Relaxed surfaces of YZrFe4 (F-43m)

Miller indices refer to the conventional cell with roughly a = 7.2 Å. A slab's termination, or an adsorbate's site, needn't be the most stable one. Unless it was free, the lattice is the bulk crystal's, which may come from another functional.

A (111) slab (12 Fe, 3 Y and 3 Zr atoms, net moment 22.3 μB), relaxed in RPBE with the first 9 atoms held:
18
Lattice="5.1258 0 0 -2.5629 4.4391 0 0 0 26.2851" pbc="T T F"
Fe 0 1.478 6.486
Fe -1.283 3.7 6.486
Fe 1.283 3.7 6.486
Zr 2.563 1.48 7.794
Fe 0 2.959 8.479
Y 0 0 9.023
Fe 2.563 0.003 10.585
Fe 1.284 2.218 10.585
Fe 3.842 2.218 10.585
Zr 0 0 12.17
Fe 2.563 1.48 12.69
Y 0 2.959 13.172
Fe 1.301 0.751 14.81
Fe 3.824 0.751 14.81
Fe 2.563 2.936 14.81
Zr 0 2.959 16.227
Fe 0 0 16.764
Y 2.563 1.48 17.568

A (111) slab (12 Fe, 3 Y and 3 Zr atoms, net moment 22.3 μB), relaxed in RPBE with the first 9 atoms held:
18
Lattice="5.1258 0 0 -2.5629 4.4391 0 0 0 26.2851" pbc="T T F"
Y 2.563 1.48 6.212
Fe 0 0 7.017
Zr 0 2.959 7.546
Fe 1.302 0.752 8.973
Fe 3.824 0.752 8.973
Fe 2.563 2.936 8.973
Y 0 2.959 10.585
Fe 2.563 1.48 11.111
Zr 0 0 11.631
Fe 2.563 0.008 13.203
Fe 1.288 2.216 13.203
Fe 3.838 2.216 13.203
Y 0 0 14.764
Fe 0 2.959 15.308
Zr 2.563 1.48 15.994
Fe 0 1.478 17.301
Fe -1.283 3.7 17.301
Fe 1.283 3.7 17.301

A (111) slab with C added as an adsorbate (1 C, 36 Fe, 9 Y and 9 Zr atoms, net moment 66 μB), relaxed in RPBE with the first 27 atoms held:
55
Lattice="0 8.8781 0 -7.6887 4.4391 0 0 0 26.2851" pbc="T T F"
Fe 0 1.478 6.486
Fe -6.409 3.7 6.486
Fe -3.843 3.7 6.486
Fe -1.283 3.7 6.486
Fe -2.563 5.917 6.486
Fe -6.406 8.139 6.486
Fe -3.846 8.139 6.486
Fe -1.28 8.139 6.486
Fe -5.126 10.356 6.486
Zr -2.563 1.48 7.794
Zr -5.126 5.919 7.794
Zr 0 5.919 7.794
Fe -5.126 2.959 8.479
Fe 0 2.959 8.479
Fe -2.563 7.398 8.479
Y 0 0 9.023
Y -2.563 4.439 9.023
Y -5.126 8.878 9.023
Fe -3.842 2.218 10.585
Fe -1.284 2.218 10.585
Fe -5.126 4.442 10.585
Fe 0 4.442 10.585
Fe -6.405 6.657 10.585
Fe -3.847 6.657 10.585
Fe -1.279 6.657 10.585
Fe -2.563 8.881 10.585
Fe -6.41 11.096 10.585
Zr -7.686 4.437 12.165
Zr -2.562 4.434 12.169
Zr -5.121 8.88 12.169
Fe -2.569 1.483 12.674
Fe -5.128 5.913 12.69
Fe -7.685 10.362 12.69
Y -5.122 2.957 13.189
Y -7.682 7.401 13.171
Y -2.562 7.391 13.171
Fe -1.315 0.759 14.774
Fe -2.544 2.935 14.798
Fe -6.406 5.185 14.779
Fe -3.859 5.18 14.827
Fe -1.242 5.184 14.822
Fe -5.11 7.362 14.822
Fe -0.005 7.395 14.779
Fe -6.416 9.63 14.827
Fe -3.814 9.614 14.798
Zr -7.648 7.397 16.228
Zr -2.541 7.364 16.228
Zr -5.104 2.947 16.283
Fe -0.013 0.007 16.736
Fe -2.519 4.424 16.743
Fe -5.091 8.847 16.743
Y -2.499 1.443 17.539
Y -5.12 5.814 17.683
Y -7.595 10.405 17.683
C -6.458 3.729 17.825

A (111) slab with C added as an adsorbate (1 C, 36 Fe, 9 Y and 9 Zr atoms, net moment 64.7 μB), relaxed in RPBE with the first 27 atoms held:
55
Lattice="0 8.8781 0 -7.6887 4.4391 0 0 0 26.2851" pbc="T T F"
Y -2.563 1.48 6.212
Y -5.126 5.919 6.212
Y 0 5.919 6.212
Fe 0 0 7.017
Fe -2.563 4.439 7.017
Fe -5.126 8.878 7.017
Zr -5.126 2.959 7.546
Zr 0 2.959 7.546
Zr -2.563 7.398 7.546
Fe -1.302 0.752 8.973
Fe -2.563 2.936 8.973
Fe -6.387 5.191 8.973
Fe -3.865 5.191 8.973
Fe -1.261 5.191 8.973
Fe -5.126 7.375 8.973
Fe 0 7.375 8.973
Fe -6.428 9.63 8.973
Fe -3.824 9.63 8.973
Y -5.126 2.959 10.585
Y 0 2.959 10.585
Y -2.563 7.398 10.585
Fe -2.563 1.48 11.111
Fe -5.126 5.919 11.111
Fe 0 5.919 11.111
Zr 0 0 11.631
Zr -2.563 4.439 11.631
Zr -5.126 8.878 11.631
Fe -3.832 2.212 13.197
Fe -1.285 2.215 13.201
Fe -5.128 4.444 13.201
Fe 0 4.454 13.197
Fe -6.404 6.654 13.201
Fe -3.857 6.651 13.197
Fe -1.276 6.658 13.201
Fe -2.561 8.884 13.201
Fe -6.413 11.097 13.201
Y 0 0 14.796
Y -2.563 4.439 14.765
Y -5.126 8.878 14.765
Fe -5.109 2.95 15.288
Fe 0 2.979 15.288
Fe -2.58 7.389 15.288
Zr -2.558 1.477 16.005
Zr -5.13 5.916 16.005
Zr 0 5.924 16.005
Fe 0 1.566 17.297
Fe -6.333 3.656 17.297
Fe -3.842 3.716 17.305
Fe -1.297 3.693 17.305
Fe -2.55 5.908 17.305
Fe -6.392 8.132 17.305
Fe -1.356 8.095 17.297
Fe -3.847 8.155 17.305
Fe -5.139 10.347 17.305
C 0 0 18.205

A (111) slab with O added as an adsorbate (36 Fe, 1 O, 9 Y and 9 Zr atoms, net moment 66.4 μB), relaxed in RPBE with the first 27 atoms held:
55
Lattice="0 8.8781 0 -7.6887 4.4391 0 0 0 26.2851" pbc="T T F"
Fe 0 1.478 6.486
Fe -6.409 3.7 6.486
Fe -3.843 3.7 6.486
Fe -1.283 3.7 6.486
Fe -2.563 5.917 6.486
Fe -6.406 8.139 6.486
Fe -3.846 8.139 6.486
Fe -1.28 8.139 6.486
Fe -5.126 10.356 6.486
Zr -2.563 1.48 7.794
Zr -5.126 5.919 7.794
Zr 0 5.919 7.794
Fe -5.126 2.959 8.479
Fe 0 2.959 8.479
Fe -2.563 7.398 8.479
Y 0 0 9.023
Y -2.563 4.439 9.023
Y -5.126 8.878 9.023
Fe -3.842 2.218 10.585
Fe -1.284 2.218 10.585
Fe -5.126 4.442 10.585
Fe 0 4.442 10.585
Fe -6.405 6.657 10.585
Fe -3.847 6.657 10.585
Fe -1.279 6.657 10.585
Fe -2.563 8.881 10.585
Fe -6.41 11.096 10.585
Zr -0.004 0.002 12.162
Zr -2.559 4.435 12.171
Zr -5.12 8.877 12.171
Fe -2.557 1.477 12.685
Fe -5.123 5.918 12.683
Fe -7.687 10.356 12.683
Y -5.121 2.957 13.164
Y -7.683 7.404 13.179
Y -2.565 7.391 13.179
Fe -1.302 0.752 14.813
Fe -2.547 2.936 14.797
Fe -6.392 5.192 14.766
Fe -3.87 5.177 14.824
Fe -1.253 5.193 14.83
Fe -5.123 7.367 14.83
Fe -0.004 7.379 14.766
Fe -6.419 9.641 14.824
Fe -3.816 9.616 14.796
Zr -5.107 2.949 16.235
Zr -7.651 7.423 16.25
Zr -2.565 7.354 16.25
Fe -0.038 0.022 16.72
Fe -2.544 4.437 16.752
Fe -5.114 8.863 16.752
Y -2.528 1.46 17.527
Y -5.185 5.748 17.661
Y -7.57 10.494 17.661
O -6.314 3.646 17.868

A (111) slab (36 Fe, 9 Y and 9 Zr atoms, net moment 66.4 μB), relaxed in RPBE with the first 27 atoms held:
54
Lattice="0 8.8781 0 -7.6887 4.4391 0 0 0 26.2851" pbc="T T F"
Fe 0 1.478 6.486
Fe -6.409 3.7 6.486
Fe -3.843 3.7 6.486
Fe -1.283 3.7 6.486
Fe -2.563 5.917 6.486
Fe -6.406 8.139 6.486
Fe -3.846 8.139 6.486
Fe -1.28 8.139 6.486
Fe -5.126 10.356 6.486
Zr -2.563 1.48 7.794
Zr -5.126 5.919 7.794
Zr 0 5.919 7.794
Fe -5.126 2.959 8.479
Fe 0 2.959 8.479
Fe -2.563 7.398 8.479
Y 0 0 9.023
Y -2.563 4.439 9.023
Y -5.126 8.878 9.023
Fe -3.842 2.218 10.585
Fe -1.284 2.218 10.585
Fe -5.126 4.442 10.585
Fe 0 4.442 10.585
Fe -6.405 6.657 10.585
Fe -3.847 6.657 10.585
Fe -1.279 6.657 10.585
Fe -2.563 8.881 10.585
Fe -6.41 11.096 10.585
Zr -7.688 4.439 12.169
Zr -2.563 4.439 12.169
Zr -5.126 8.879 12.169
Fe -2.562 1.479 12.686
Fe -5.126 5.919 12.686
Fe 0 5.919 12.686
Y -5.125 2.959 13.171
Y 0 2.96 13.17
Y -2.563 7.398 13.17
Fe -1.301 0.752 14.807
Fe -2.564 2.936 14.807
Fe -6.387 5.19 14.806
Fe -3.865 5.19 14.807
Fe -1.261 5.191 14.807
Fe -5.126 7.375 14.807
Fe 0.001 7.375 14.806
Fe -6.427 9.63 14.807
Fe -3.825 9.631 14.807
Zr -5.126 2.959 16.223
Zr 0 2.96 16.222
Zr -2.563 7.398 16.222
Fe -0.001 0.001 16.756
Fe -2.562 4.44 16.758
Fe -5.126 8.878 16.758
Y -2.564 1.481 17.561
Y -5.126 5.916 17.561
Y -7.686 10.36 17.561
